Relaxed structures from a DFT study of gaseous SnF2Br; name: bromodifluorotin

They can include metastable forms and fragments. An ion may have rearranged or come apart. Learned potentials proposed many of the starting structures.

The neutral form of SnF2Br (1 Br, 2 F and 1 Sn atoms, doublet), relaxed in ωB97X-D3(BJ):
4
pbc="F F F"
Sn -0.444 0.005 -0.413
F 1.038 -0.932 -1.181
F 0.22 1.793 -0.258
Br -0.815 -0.865 1.852

The cation of SnF2Br (1 Br, 2 F and 1 Sn atoms, charge +1, singlet), relaxed in ωB97X-D3(BJ):
4
pbc="F F F"
Sn 0.02 0.021 -0.042
F 0.874 -0.911 -1.391
F 0.022 1.827 -0.435
Br -0.916 -0.937 1.868

The anion of SnF2Br (1 Br, 2 F and 1 Sn atoms, charge -1, singlet), relaxed in ωB97X-D3(BJ):
4
pbc="F F F"
Sn 0.488 0.177 -0.7
F 0.915 1.185 0.964
F 0.727 -1.614 0.14
Br -2.129 0.252 -0.405
